Relaxed crystal structures

LaCo5Si3 (Cmcm), relaxed in r2SCAN:
{"group": "Cmcm", "cell": {"a": 3.83, "b": 11.834, "c": 11.156}, "sites": [["La", "4c", 0, 0.1802, 0.25], ["Co", "4a", 0, 0, 0], ["Co", "8f", 0, 0.1882, 0.5603], ["Co", "8f", 0, 0.4562, 0.1469], ["Si", "4c", 0, 0.8974, 0.25], ["Si", "8f", 0, 0.375, 0.5367]]}
